Relaxed point defects in Zn2CuGaTe4 (I-4)

Each is one defect in a periodic cell, named by the atoms that it adds and removes. Nearby atoms may have rearranged, and its site needn't be the most stable one. Unless it was free, the lattice is the bulk crystal's, which may come from another functional.

Zn in place of one Te atom (Cu6Ga6Te23Zn13, charge +2), loosely relaxed in r2SCAN+rVV10:
48
Lattice="3.0173 -9.0518 -6.0386 3.0173 9.0518 -6.0386 9.0518 -3.0173 6.0386" pbc="T T T"
Zn 6.07 -3.108 -9.128
Ga 8.989 -0.029 -9.071
Zn 6.812 0.875 -7.963
Te 4.584 -1.483 -7.632
Te 7.517 -4.582 -7.513
Te 10.561 -1.417 -7.476
Te 4.576 4.553 -7.484
Cu 6.051 -6.062 -6.051
Zn 9.067 -3.046 -6.063
Zn 3.042 -3.017 -6.025
Cu 5.829 -0.183 -5.894
Te 4.586 -4.586 -4.577
Te 10.587 -4.583 -4.595
Te 7.54 -1.491 -4.591
Te 13.539 -1.516 -4.61
Te 4.573 1.538 -4.599
Te 4.562 7.468 -4.614
Te 7.457 -7.527 -4.534
Te 10.621 1.452 -4.542
Te 7.466 4.617 -4.53
Zn 2.886 -5.935 -3.142
Ga 12 -3.008 -3.054
Zn 3.028 0.004 -3.056
Zn 9.074 -6.087 -3.046
Ga 6.006 -2.999 -3.03
Zn 9.014 0.013 -2.991
Ga 6.059 3 -2.983
Te 10.591 -7.57 -1.493
Te 7.578 -4.498 -1.54
Te 4.509 -1.517 -1.498
Te 10.51 -1.547 -1.478
Te 1.57 1.533 -1.493
Te 10.526 4.487 -1.488
Te 7.561 1.536 -1.435
Cu 3.055 -3.006 -0.067
Zn 0.032 -0.025 -0.064
Cu 9.082 -9.001 -0.041
Cu 9.031 -3.036 -0.02
Zn 6.019 -0.014 0.034
Zn 12.036 0.005 -0.029
Cu 9.063 3.023 -0.018
Zn 6.325 -5.703 0.336
Te 10.54 -4.49 1.439
Te 10.504 1.517 1.438
Te 7.577 -1.551 1.464
Ga 9.086 -6.016 3.016
Zn 6.031 -2.961 3.046
Ga 9.073 -0.036 3.003

Zn in place of one Te atom (Cu6Ga6Te23Zn13, charge -2), relaxed in r2SCAN+rVV10:
48
Lattice="3.0173 -9.0518 -6.0386 3.0173 9.0518 -6.0386 9.0518 -3.0173 6.0386" pbc="T T T"
Zn 6.119 -2.915 -9.099
Ga 8.906 0.142 -8.959
Zn 6.064 2.961 -9.05
Zn 7.278 1.437 -7.804
Te 10.635 -1.485 -7.651
Te 4.494 4.548 -7.608
Te 7.518 -4.485 -7.462
Te 4.789 -1.222 -7.5
Zn 3.178 -2.885 -6.112
Zn 9.174 -2.943 -6.062
Cu 6.041 -6.016 -6.038
Cu 6.327 0.293 -5.85
Zn 8.079 1.985 -5.554
Te 13.514 -1.415 -4.696
Te 4.629 7.508 -4.677
Te 7.534 -7.526 -4.612
Te 4.537 -4.521 -4.61
Te 10.56 1.463 -4.644
Te 7.486 4.466 -4.636
Te 10.625 -4.531 -4.525
Te 7.562 -1.526 -4.514
Te 4.519 1.511 -4.498
Ga 12.153 -2.935 -3.063
Ga 12.011 3.003 -3.065
Zn 8.978 -5.988 -3.02
Ga 6.107 -3.137 -3
Zn 2.979 -0.045 -3.009
Zn 9.144 -0.031 -3.004
Ga 5.996 3.096 -2.975
Te 10.607 -7.488 -1.514
Te 4.528 -1.591 -1.514
Te 7.587 1.549 -1.504
Te 1.531 1.552 -1.476
Te 10.509 4.497 -1.508
Te 7.362 -4.735 -1.385
Te 10.538 -1.608 -1.433
Cu 9.035 -9.003 -0.146
Cu 8.954 -3.166 -0.111
Cu 3.01 -3.096 -0.091
Zn 6.027 0.005 -0.039
Zn 12.07 0.021 -0.016
Cu 9.047 3.024 0.009
Zn 12.053 6.011 -0.007
Te 10.52 -4.515 1.424
Te 7.593 -1.565 1.4
Te 10.55 1.565 1.493
Zn 6.019 -3.073 2.932
Ga 9.041 -0.012 2.986

Zn in place of one Te atom (Cu6Ga6Te23Zn13, charge -4), relaxed in r2SCAN+rVV10:
48
Lattice="3.0173 -9.0518 -6.0386 3.0173 9.0518 -6.0386 9.0518 -3.0173 6.0386" pbc="T T T"
Zn 6.036 -0.038 -11.989
Zn 6.006 -2.941 -9.1
Ga 8.924 0.179 -8.837
Zn 5.949 2.185 -8.338
Te 10.768 -1.488 -7.606
Te 7.426 -4.524 -7.505
Te 4.375 -1.555 -7.512
Te 4.668 4.493 -7.443
Zn 7.803 1.27 -7.056
Cu 5.588 0.464 -6.545
Zn 8.995 -2.785 -6.218
Cu 12.108 -0.021 -5.998
Cu 5.985 -6.011 -5.938
Zn 3.106 -3.287 -5.829
Te 7.566 -0.803 -5.253
Te 10.365 -4.503 -4.66
Te 7.533 -7.566 -4.583
Te 4.402 1.58 -4.552
Te 10.737 1.604 -4.568
Te 4.608 7.501 -4.554
Te 13.538 -1.523 -4.494
Te 7.589 4.587 -4.536
Te 4.39 -4.92 -4.277
Ga 6.342 -3.026 -3.46
Zn 9.041 0.112 -3.255
Ga 11.95 -3.086 -3.118
Ga 6.001 3.102 -3.061
Zn 8.96 -6.053 -2.982
Zn 3.088 -0.045 -2.909
Te 10.463 -1.476 -1.593
Te 7.54 1.546 -1.565
Te 10.548 -7.596 -1.476
Te 4.606 -1.626 -1.532
Te 7.648 -4.498 -1.388
Te 1.538 1.52 -1.434
Te 10.613 4.435 -1.447
Zn 6.03 -6.069 -0.108
Zn 11.954 0.118 -0.06
Cu 3.096 -2.997 0.03
Cu 9.186 -3.043 -0.002
Zn 6.009 -0.028 -0.049
Cu 8.919 3.081 -0.038
Te 7.65 -1.559 1.42
Te 10.647 -4.518 1.508
Te 10.404 1.601 1.47
Zn 6.159 -3.061 3.026
Ga 9.047 -0.04 3.047
Ga 9.216 -6.099 3.087

Ga in place of one Te atom (Cu6Ga7Te23Zn12, charge +3), relaxed in r2SCAN+rVV10:
48
Lattice="3.0173 -9.0518 -6.0386 3.0173 9.0518 -6.0386 9.0518 -3.0173 6.0386" pbc="T T T"
Zn 6.051 -3.158 -9.112
Ga 6.66 0.798 -8.01
Te 4.548 -1.514 -7.645
Te 7.525 -4.592 -7.517
Te 4.545 4.607 -7.453
Te 10.609 -1.438 -7.419
Cu 6.058 -6.07 -6.068
Zn 9.051 -3.06 -6.056
Zn 3.016 -3.04 -5.977
Cu 5.818 -0.195 -5.919
Te 4.61 -4.591 -4.582
Te 10.581 -4.591 -4.603
Te 7.532 -1.49 -4.603
Te 13.556 -1.528 -4.573
Te 4.575 1.536 -4.618
Te 4.529 7.469 -4.584
Te 7.477 -7.515 -4.544
Te 10.627 1.469 -4.531
Te 7.47 4.631 -4.509
Zn 2.786 -5.785 -3.205
Ga 6.152 -9.228 -3.131
Ga 11.962 -3.013 -3.054
Zn 3.039 -0.003 -3.063
Zn 9.085 -6.078 -3.025
Ga 6.01 -2.997 -3.018
Zn 9.021 0.014 -3.005
Ga 6.067 2.991 -2.99
Te 10.602 -7.57 -1.49
Te 7.583 -4.493 -1.537
Te 4.513 -1.507 -1.493
Te 10.501 -1.543 -1.482
Te 1.585 1.535 -1.504
Te 7.576 1.538 -1.451
Te 10.52 4.5 -1.459
Zn 0.043 -0.001 -0.086
Cu 9.111 -8.975 -0.01
Cu 3.068 -2.982 -0.04
Cu 9.03 -3.027 -0.02
Zn 6.05 -0.01 0.016
Zn 12.028 -0.001 -0.035
Cu 9.06 3.017 -0.017
Zn 6.332 -5.683 0.348
Te 10.534 -4.477 1.442
Te 10.498 1.508 1.43
Te 7.582 -1.546 1.468
Ga 9.067 -5.977 3.027
Ga 9.078 -0.039 3.004
Zn 6.061 -2.959 3.056

Ga in place of one Te atom (Cu6Ga7Te23Zn12, charge -3), relaxed in r2SCAN+rVV10:
48
Lattice="3.0173 -9.0518 -6.0386 3.0173 9.0518 -6.0386 9.0518 -3.0173 6.0386" pbc="T T T"
Zn 6.058 -2.989 -9.133
Zn 6.255 2.804 -8.898
Ga 8.732 0.263 -8.781
Te 7.512 -4.562 -7.558
Te 10.564 -1.444 -7.577
Te 4.612 4.547 -7.556
Te 4.505 -1.53 -7.539
Ga 7.265 1.416 -7.277
Zn 8.917 2.805 -6.356
Zn 9.076 -2.976 -6.112
Cu 5.941 -0.053 -6.071
Zn 3.058 3.037 -6.102
Cu 6.048 -6.015 -6.042
Zn 15.061 -3.078 -5.993
Cu 12.031 -0.046 -6.027
Cu 6.058 6.012 -6.026
Te 7.469 -7.548 -4.564
Te 4.546 -4.562 -4.565
Te 10.564 -4.559 -4.599
Te 7.476 -1.462 -4.64
Te 13.559 -1.467 -4.584
Te 4.516 1.449 -4.568
Te 10.591 1.538 -4.624
Te 7.576 4.519 -4.618
Te 4.601 7.519 -4.588
Zn 9.005 -6.056 -3.072
Ga 6.116 -3.063 -3.052
Ga 12.095 -3.022 -3.083
Zn 9.07 0.017 -3.125
Ga 6.048 3.037 -3.095
Zn 3 -0.003 -2.979
Ga 12.064 2.962 -2.993
Zn 8.982 6.043 -3.026
Te 10.494 -7.617 -1.492
Te 4.538 -1.567 -1.493
Te 10.542 -1.533 -1.528
Te 7.576 1.535 -1.527
Te 10.518 4.506 -1.5
Te 7.615 -4.522 -1.44
Te 1.499 1.543 -1.439
Zn 12.052 -6.085 -0.01
Cu 9.086 -3.005 -0.014
Zn 6.007 0.047 -0.015
Cu 9.042 3.017 -0.033
Te 7.564 -1.542 1.434
Te 10.514 1.511 1.439
Te 10.533 -4.511 1.483
Ga 9.034 -0.023 3.006

Ga in place of one Te atom (Cu6Ga7Te23Zn12, charge -2, atomic moments summing to 0.5 μB), relaxed in r2SCAN+rVV10:
48
Lattice="3.0173 -9.0518 -6.0386 3.0173 9.0518 -6.0386 9.0518 -3.0173 6.0386" pbc="T T T"
Zn 6.083 -2.981 -9.145
Ga 8.802 0.243 -8.873
Zn 6.042 2.72 -8.918
Te 4.563 -1.474 -7.557
Te 10.565 -1.441 -7.601
Te 7.502 -4.545 -7.538
Te 4.59 4.549 -7.545
Ga 7.358 1.484 -7.364
Zn 9.084 -2.965 -6.118
Zn 8.917 2.772 -6.122
Cu 6.037 -6.013 -6.035
Zn 3.065 -3.052 -6.044
Cu 5.959 0.018 -6.029
Zn 3.022 8.988 -6.025
Te 7.49 -7.548 -4.589
Te 10.546 -4.559 -4.596
Te 7.49 -1.472 -4.624
Te 13.51 -1.502 -4.647
Te 4.516 1.511 -4.569
Te 10.633 1.485 -4.582
Te 7.56 4.54 -4.591
Te 4.623 7.52 -4.608
Te 4.513 -4.625 -4.524
Zn 8.993 -6.05 -3.054
Ga 12.071 -3.028 -3.087
Zn 9.067 0.003 -3.082
Ga 6.044 3.059 -3.054
Ga 6.066 -3.08 -3.046
Zn 3.006 -0.006 -3.009
Ga 12.083 2.983 -3
Zn 9.013 6.046 -3.019
Te 10.534 -7.581 -1.499
Te 4.527 -1.565 -1.503
Te 10.532 -1.559 -1.511
Te 1.522 1.543 -1.463
Te 7.57 1.538 -1.514
Te 10.526 4.493 -1.502
Te 7.538 -4.558 -1.43
Cu 9.02 -9.069 -0.06
Zn 12.065 0.041 -0.061
Cu 3.051 -3.046 -0.01
Cu 9.057 -3.047 -0.03
Zn 6.026 0.012 -0.015
Cu 9.032 3.026 -0.026
Te 7.58 -1.557 1.439
Te 10.508 1.539 1.449
Te 10.538 -4.517 1.46
Ga 9.043 -0.021 2.997

Ga in place of one Cu atom (Cu5Ga7Te24Zn12, charge +2), relaxed in r2SCAN+rVV10:
48
Lattice="3.0173 -9.0518 -6.0386 3.0173 9.0518 -6.0386 9.0518 -3.0173 6.0386" pbc="T T T"
Zn 6.101 -3.073 -9.095
Zn 5.951 3.038 -9.087
Te 7.521 -4.601 -7.506
Te 4.503 -1.529 -7.549
Te 10.627 -1.463 -7.504
Te 7.559 1.512 -7.545
Te 4.56 4.582 -7.514
Zn 9.1 -3.047 -6.117
Cu 6.036 -6.057 -6.034
Ga 6.028 -0.006 -6.042
Zn 9.082 3.058 -5.966
Cu 6.027 6.043 -6.034
Te 7.505 -7.519 -4.563
Te 4.556 -4.594 -4.573
Te 10.587 -4.555 -4.567
Te 13.544 -1.48 -4.609
Te 10.612 1.478 -4.581
Te 7.51 4.587 -4.569
Te 4.55 7.515 -4.582
Te 7.54 -1.534 -4.529
Te 4.516 1.517 -4.53
Ga 6.085 -9.126 -3.059
Ga 12.027 -2.95 -3.075
Zn 9.046 -6.043 -3.02
Ga 5.95 -3.072 -2.97
Zn 2.957 -0.069 -2.983
Zn 9.086 0.072 -2.997
Ga 6.128 3.04 -2.983
Ga 12.054 3.024 -3.015
Te 10.549 -7.568 -1.487
Te 7.565 -4.494 -1.478
Te 10.5 -1.551 -1.475
Te 4.492 -1.538 -1.451
Te 1.546 1.548 -1.476
Te 10.53 4.485 -1.467
Te 7.589 1.537 -1.432
Zn 12.033 0.041 -0.077
Cu 9.072 -9.023 -0.014
Cu 9.027 -3.021 -0.001
Zn 6.041 -0.01 0.026
Cu 9.063 3.03 0.017
Zn 12.022 -6.08 0.077
Te 10.497 -4.495 1.46
Te 7.583 -1.541 1.47
Te 10.529 1.532 1.471
Zn 6.063 -3.014 3.029
Ga 9.055 -0.014 3.015
Zn 9.056 -3.022 6.005

Ga in place of one Zn atom (Cu6Ga7Te24Zn11, charge -1), relaxed in r2SCAN+rVV10:
48
Lattice="3.0173 -9.0518 -6.0386 3.0173 9.0518 -6.0386 9.0518 -3.0173 6.0386" pbc="T T T"
Zn 6.044 -3.019 -9.055
Ga 9.133 -0.089 -9.046
Te 7.509 -4.579 -7.515
Te 10.651 -1.555 -7.503
Te 4.547 -1.477 -7.529
Te 7.607 1.292 -7.476
Te 4.406 4.648 -7.482
Cu 6.002 6.032 -6.051
Cu 6.041 -6.08 -6.041
Zn 9.049 -3.03 -6.046
Cu 6.012 -0.03 -6.009
Cu 12.059 0.005 -6.027
Zn 9.048 2.951 -6.046
Te 4.626 -4.473 -4.685
Te 7.524 -7.522 -4.556
Te 10.581 -4.55 -4.558
Te 7.531 -1.472 -4.573
Te 13.561 -1.46 -4.593
Te 4.562 1.49 -4.581
Te 7.515 4.547 -4.636
Te 4.553 7.515 -4.573
Te 10.599 1.473 -4.548
Zn 9.06 -6.023 -3.01
Ga 6.067 -3.011 -3.024
Ga 12.097 -2.985 -3.038
Zn 3.03 0.007 -3.03
Zn 9.063 0.005 -3.01
Ga 6.06 3.042 -3.034
Ga 11.994 3.094 -2.998
Ga 3.112 -5.962 -2.895
Te 10.506 -7.579 -1.458
Te 7.559 -4.523 -1.458
Te 4.485 -1.556 -1.484
Te 10.518 -1.559 -1.475
Te 1.532 1.528 -1.482
Te 7.57 1.54 -1.476
Te 10.45 4.544 -1.461
Zn 12.038 -6.009 -0.028
Cu 9.036 -3.034 -0.002
Zn 6.02 -0.003 -0.018
Zn 12.032 -0.006 0.014
Cu 9.03 3.021 0.016
Zn 12.057 6.029 -0.005
Te 7.572 -1.531 1.447
Te 10.524 -4.487 1.47
Te 10.512 1.545 1.47
Zn 6.035 -3.021 2.971
Ga 9.04 0.012 3.028

Ga in place of one Zn atom (Cu12Ga13Te48Zn23, charge +1), relaxed in r2SCAN+rVV10:
96
Lattice="-9.0518 -9.0518 -6.0386 9.0518 -9.0518 -6.0386 6.0345 -6.0345 12.0773" pbc="T T T"
Zn 0.037 -15.06 -9.042
Te 1.481 -16.622 -7.495
Te -1.486 -13.55 -7.513
Te 4.567 -13.534 -7.508
Zn 3.027 -15.068 -6.023
Cu -0.005 -12.076 -6.044
Cu 6.039 -12.061 -6.027
Zn 3 -9.057 -6.04
Te -1.479 -16.622 -4.568
Te 4.557 -16.632 -4.567
Te 7.501 -13.564 -4.577
Te 1.467 -13.545 -4.568
Te -7.506 -10.591 -4.56
Te -1.477 -10.599 -4.572
Te 4.549 -10.595 -4.576
Te -4.554 -7.51 -4.58
Te 1.465 -7.518 -4.569
Te 7.5 -7.507 -4.559
Zn 2.998 -18.105 -3.024
Ga -0.002 -15.086 -3.021
Ga 6.023 -15.095 -3.013
Zn -3.022 -12.083 -3.03
Zn 3.013 -12.077 -3.014
Zn 9.007 -12.092 -3.015
Ga 0 -9.065 -3.022
Ga 6.008 -9.095 -3.002
Ga -6.011 -9.008 -3.002
Zn -3.014 -6.038 -3.014
Zn 3.019 -6.048 -3.028
Te 4.487 -19.64 -1.462
Te 1.535 -16.557 -1.469
Te 7.58 -16.553 -1.468
Te -1.546 -13.619 -1.471
Te 4.493 -13.617 -1.463
Te -4.502 -10.531 -1.482
Te 1.538 -10.531 -1.468
Te 7.57 -10.53 -1.459
Te -1.542 -7.594 -1.472
Te 4.504 -7.579 -1.473
Te 1.536 -4.507 -1.464
Zn 6.031 -18.081 -0.006
Cu 3.009 -15.085 0.004
Cu 9.058 -15.079 0
Zn -0.007 -12.075 -0.01
Zn 6.025 -12.083 0.015
Zn 12.05 -12.057 -0.016
Cu -3.024 -9.06 -0.001
Cu 3.021 -9.053 -0.007
Cu 9.045 -9.047 0.003
Zn -0.008 -6.058 0.001
Zn 6.032 -6.032 0.004
Cu 3.006 -3.015 -0.01
Te -4.496 -13.604 1.449
Te 7.578 -19.628 1.462
Te 4.485 -16.561 1.47
Te 10.536 -16.562 1.468
Te 1.533 -13.606 1.474
Te 7.579 -13.614 1.473
Te -1.545 -10.538 1.469
Te 4.487 -10.533 1.469
Te 10.515 -10.534 1.467
Te 1.546 -7.582 1.464
Te 4.473 -4.493 1.464
Ga 3.02 -18.103 3.015
Ga 9.061 -18.097 3.018
Zn 0.018 -15.127 2.996
Zn 6.038 -15.092 3.02
Zn 12.041 -15.033 2.996
Ga 3.022 -12.076 3.017
Ga 9.033 -12.062 3.016
Ga -3.063 -12.043 2.994
Zn 6.029 -9.051 3.018
Zn -0.002 -9.05 3.019
Ga 3.008 -6.04 3.015
Te 1.482 -16.634 4.574
Te 7.512 -16.642 4.568
Te -1.479 -13.541 4.553
Te 4.561 -13.542 4.568
Te 10.571 -13.538 4.574
Te 1.467 -10.613 4.565
Te 7.503 -10.596 4.571
Te 4.543 -7.514 4.567
Te 1.474 -4.555 4.555
Zn 3.032 -15.087 6.033
Ga 15.08 -15.085 6.035
Cu -0.01 -12.073 6.047
Cu 6.031 -12.066 6.043
Cu 12.06 -12.072 6.031
Zn 3.006 -9.061 6.028
Zn 9.06 -9.064 6.018
Cu 6.027 -6.042 6.032
Te 4.553 -10.586 7.511
Te 10.598 -10.596 7.511
Te 7.508 -7.522 7.493
Ga 6.067 -9.078 9.037
Te 4.485 -7.578 10.592

Zn in place of one Cu atom (Cu11Ga12Te48Zn25, charge +1), relaxed in r2SCAN+rVV10:
96
Lattice="-9.0518 -9.0518 -6.0386 9.0518 -9.0518 -6.0386 6.0345 -6.0345 12.0773" pbc="T T T"
Zn -0.036 -15.059 -9.078
Te 1.523 -16.598 -7.552
Te -1.483 -13.535 -7.505
Te 4.553 -13.548 -7.501
Zn 3.038 -15.072 -5.999
Cu -0.005 -12.065 -6.037
Cu 6.035 -12.068 -6.038
Zn 3.008 -9.054 -6.037
Te 4.579 -16.626 -4.568
Te 1.473 -13.538 -4.572
Te 7.515 -13.544 -4.571
Te -7.511 -10.588 -4.585
Te -1.479 -10.59 -4.569
Te 4.563 -10.589 -4.569
Te -4.563 -7.51 -4.572
Te 1.469 -7.515 -4.57
Te 7.511 -7.515 -4.585
Te -1.517 -16.583 -4.522
Ga -5.997 -9.093 -3.053
Zn 3.05 -18.072 -2.996
Ga 0.037 -15.056 -2.986
Ga 6.054 -15.083 -3.014
Zn -3.013 -12.086 -3.033
Zn 3.017 -12.059 -3.012
Zn 9.097 -12.095 -3.04
Ga 0 -9.055 -3.022
Ga 6.001 -9.008 -3.046
Zn -3.016 -6.037 -3.017
Zn 3.002 -6.028 -3.022
Te 4.497 -19.649 -1.466
Te 1.539 -16.566 -1.456
Te 7.581 -16.563 -1.467
Te -1.541 -13.616 -1.463
Te 4.498 -13.616 -1.472
Te 7.533 -10.562 -1.513
Te -4.479 -10.531 -1.471
Te 1.535 -10.526 -1.469
Te -1.538 -7.582 -1.472
Te 4.479 -7.578 -1.464
Te 1.53 -4.492 -1.467
Zn 6.038 -18.098 -0.002
Cu 3.02 -15.084 0.003
Cu 9.059 -15.091 0.001
Zn 0.003 -12.064 0.003
Zn 6.007 -12.087 0.032
Cu -3.008 -9.054 -0.002
Cu 3.008 -9.052 0.003
Zn 9.052 -9.051 0.004
Zn -0.004 -6.041 -0.006
Zn 6.007 -6.01 -0.033
Cu 3.014 -3.021 -0.005
Te 1.546 -19.645 1.478
Te 7.578 -19.644 1.469
Te 4.493 -16.567 1.467
Te 10.53 -16.567 1.473
Te -4.495 -13.6 1.467
Te 1.539 -13.613 1.467
Te 7.575 -13.62 1.462
Te 10.565 -10.574 1.513
Te -1.543 -10.53 1.468
Te 4.477 -10.532 1.474
Te 1.537 -7.576 1.466
Te 4.483 -4.5 1.468
Ga 3.012 -18.094 3.015
Ga 9.054 -18.106 3.02
Zn -0.009 -15.096 3.012
Zn 6.029 -15.093 3.025
Zn 12.072 -15.082 3.017
Ga -3.015 -12.063 3.016
Ga 3.006 -12.083 3.026
Ga 9.009 -12.101 3.045
Zn 0.004 -9.06 3.019
Ga 3.022 -6.056 3.009
Zn 6.007 -9.093 3.053
Te 1.474 -16.631 4.57
Te 7.514 -16.637 4.572
Te -1.478 -13.541 4.562
Te 4.554 -13.544 4.571
Te 10.587 -13.542 4.571
Te 1.478 -10.603 4.573
Te 7.515 -10.596 4.589
Te 4.552 -7.515 4.576
Te 1.486 -4.578 4.567
Zn 3.014 -15.088 6.034
Cu -0.005 -12.072 6.037
Cu 6.025 -12.07 6.044
Cu 12.062 -12.064 6.038
Zn 3.01 -9.063 6.044
Cu 6.026 -6.033 6.04
Zn 3.037 -3.037 5.995
Zn 9.05 -9.05 6.065
Te 4.555 -10.594 7.509
Te 7.494 -7.515 7.508
Ga 6.026 -9.058 9.056
Te 4.489 -7.583 10.604
Zn 6.033 -6.036 12.046

One Cu vacancy (Cu11Ga12Te48Zn24, charge -1), relaxed in r2SCAN+rVV10:
95
Lattice="-9.0518 -9.0518 -6.0386 9.0518 -9.0518 -6.0386 6.0345 -6.0345 12.0773" pbc="T T T"
Zn 0.035 -15.136 -9.013
Te -1.483 -13.556 -7.499
Te 4.556 -13.543 -7.5
Te 1.413 -16.718 -7.437
Zn 2.976 -15.117 -6.092
Zn 2.977 -21.074 -5.98
Cu -6.033 -12.062 -6.034
Cu 0.002 -12.079 -6.034
Cu 6.037 -12.065 -6.033
Zn 3.013 -9.064 -6.033
Zn 9.051 -9.05 -6.012
Te -1.365 -16.69 -4.637
Te 4.54 -16.624 -4.568
Te 1.479 -13.56 -4.563
Te -7.5 -10.585 -4.554
Te -1.472 -10.588 -4.569
Te 4.558 -10.592 -4.564
Te -4.557 -7.51 -4.566
Te 1.476 -7.511 -4.567
Te 7.5 -7.515 -4.556
Te 7.509 -13.539 -4.549
Zn 2.959 -18.158 -3.062
Ga -0.04 -15.11 -3.046
Ga 6.022 -15.095 -3.023
Zn -3.036 -12.065 -3.018
Zn 3.025 -12.087 -3.024
Zn 9.007 -12.008 -2.972
Ga 0.006 -9.053 -3.016
Ga 6.062 -9.097 -2.992
Ga -6.064 -9.002 -2.988
Zn -3.019 -6.03 -3.016
Zn 3.033 -6.033 -3.014
Te 4.483 -19.649 -1.478
Te 1.539 -16.553 -1.481
Te 7.569 -16.562 -1.46
Te -1.538 -13.604 -1.473
Te 4.507 -13.614 -1.455
Te -4.512 -10.524 -1.47
Te 1.551 -10.523 -1.47
Te -1.536 -7.578 -1.462
Te 4.513 -7.574 -1.472
Te 1.539 -4.491 -1.467
Te 7.631 -10.429 -1.395
Zn 0.003 -18.103 -0.028
Zn 6.029 -18.118 -0.002
Cu -3.02 -15.08 -0.001
Cu 3.015 -15.091 -0.001
Cu 9.051 -15.077 0.004
Zn 0.003 -12.061 -0.007
Zn 6.081 -12.037 -0.044
Cu -3.03 -9.05 0.003
Cu 3.031 -9.045 0.001
Zn -0.008 -6.025 0.016
Zn 6.077 -6.083 0.06
Te 10.421 -10.472 1.405
Te 7.569 -19.654 1.478
Te 1.54 -19.632 1.466
Te 4.491 -16.572 1.47
Te 10.53 -16.563 1.472
Te -4.495 -13.598 1.467
Te 1.545 -13.603 1.472
Te 7.578 -13.601 1.479
Te -1.543 -10.528 1.47
Te 4.511 -10.526 1.468
Te 1.545 -7.57 1.472
Te 4.493 -4.508 1.462
Ga 3.025 -18.113 3.027
Ga 9.057 -18.114 3.015
Zn -0.006 -15.093 3.014
Zn 6.045 -15.095 3.013
Zn 12.076 -15.075 3.028
Ga -3.021 -12.069 3.021
Ga 3.033 -12.058 3.01
Ga 9.096 -12.052 2.998
Zn -0.002 -9.047 3.023
Zn 6.093 -8.997 2.98
Ga 3.007 -6.019 3.03
Te 1.482 -16.628 4.567
Te 7.515 -16.642 4.57
Te 10.585 -13.55 4.581
Te -1.483 -13.548 4.571
Te 4.562 -13.545 4.564
Te 1.482 -10.597 4.57
Te 7.519 -10.602 4.557
Te 4.562 -7.506 4.559
Te 1.477 -4.543 4.577
Zn 3.02 -15.076 6.037
Cu -0.001 -12.071 6.04
Cu 6.043 -12.068 6.032
Cu 12.068 -12.071 6.045
Zn 3.022 -9.044 6.032
Te 4.562 -10.591 7.504
Te 7.507 -7.52 7.5
Ga 6.035 -9.053 9.057
Te 4.503 -7.578 10.611

Cu in place of one Zn atom (Cu13Ga12Te48Zn23, charge -1), relaxed in r2SCAN+rVV10:
96
Lattice="-9.0518 -9.0518 -6.0386 9.0518 -9.0518 -6.0386 6.0345 -6.0345 12.0773" pbc="T T T"
Te -1.503 -16.515 -10.575
Cu 0.001 -15.085 -9.054
Te 1.428 -16.594 -7.54
Te -1.427 -13.579 -7.542
Te 4.546 -13.543 -7.504
Zn 2.995 -15.125 -6.069
Zn -2.984 -15.05 -6.068
Cu -0.012 -12.08 -6.051
Cu 0.017 -18.094 -6.049
Cu -6.038 -12.063 -6.038
Cu 6.033 -12.069 -6.044
Zn 3.012 -9.073 -6.045
Zn -3.026 -9.042 -6.027
Zn 9.025 -9.031 -5.998
Te -1.471 -16.621 -4.575
Te 4.559 -16.628 -4.568
Te 1.479 -13.554 -4.579
Te 7.513 -13.543 -4.566
Te -7.5 -10.579 -4.563
Te -1.472 -10.595 -4.573
Te 4.562 -10.595 -4.568
Te -4.57 -7.513 -4.56
Te 1.48 -7.516 -4.569
Ga 6.066 -9.021 -3.068
Zn 3.02 -18.12 -3.019
Ga 0.004 -15.084 -3.028
Ga 6.043 -15.097 -3.022
Zn -3.027 -12.075 -3.027
Zn 3.026 -12.084 -3.03
Zn 9.061 -12.052 -3.016
Ga -0.001 -9.056 -3.026
Ga -6.066 -9.021 -2.977
Zn -3.029 -6.03 -3.016
Zn 3.038 -6.036 -3.016
Te 4.501 -19.648 -1.458
Te 1.536 -16.565 -1.471
Te 7.579 -16.565 -1.466
Te -1.536 -13.612 -1.473
Te 4.501 -13.624 -1.468
Te -4.493 -10.53 -1.472
Te 1.547 -10.529 -1.476
Te 7.57 -10.515 -1.476
Te -1.537 -7.581 -1.47
Te 4.519 -7.581 -1.472
Te 1.537 -4.494 -1.472
Zn 0.01 -18.11 0.017
Zn 6.074 -18.127 0.031
Cu -3.018 -15.082 0
Cu 3.02 -15.096 0.002
Cu 9.058 -15.086 0.001
Zn -6.027 -12.068 0.002
Zn 0.006 -12.066 -0.006
Zn 6.041 -12.064 -0.016
Cu -3.017 -9.056 0.001
Cu 3.031 -9.052 -0.012
Zn -0.004 -6.037 0.001
Te 7.541 -19.691 1.507
Te 1.559 -19.637 1.478
Te 4.491 -16.58 1.47
Te 10.53 -16.565 1.476
Te -4.487 -13.605 1.476
Te 1.548 -13.607 1.468
Te 7.574 -13.609 1.465
Te -1.541 -10.535 1.47
Te 4.501 -10.53 1.468
Te 10.522 -10.536 1.465
Te 1.548 -7.58 1.463
Te 4.49 -4.504 1.461
Ga 9.029 -18.143 2.981
Zn -0.006 -15.082 3.024
Zn 6.039 -15.105 3.013
Zn 12.074 -15.089 3.023
Ga -3.014 -12.069 3.033
Ga 3.027 -12.067 3.019
Ga 9.06 -12.083 3.016
Zn 0.004 -9.057 3.019
Zn 6.05 -9.043 3.02
Ga 3.017 -6.034 3.014
Ga 3.049 -18.125 3.066
Te 1.477 -16.622 4.57
Te 7.519 -16.646 4.561
Te 10.591 -13.55 4.576
Te -1.481 -13.547 4.58
Te 4.56 -13.549 4.567
Te 1.479 -10.606 4.572
Te 7.526 -10.598 4.569
Te 4.553 -7.51 4.57
Te 1.483 -4.561 4.57
Cu 6.04 -12.069 6.035
Zn 3.009 -9.052 6.039
Cu -0.016 -12.053 6.056
Cu 12.076 -12.087 6.051
Te 4.56 -10.594 7.504
Te 7.505 -7.516 7.508
Ga 6.024 -9.052 9.06
Te 4.504 -7.575 10.614
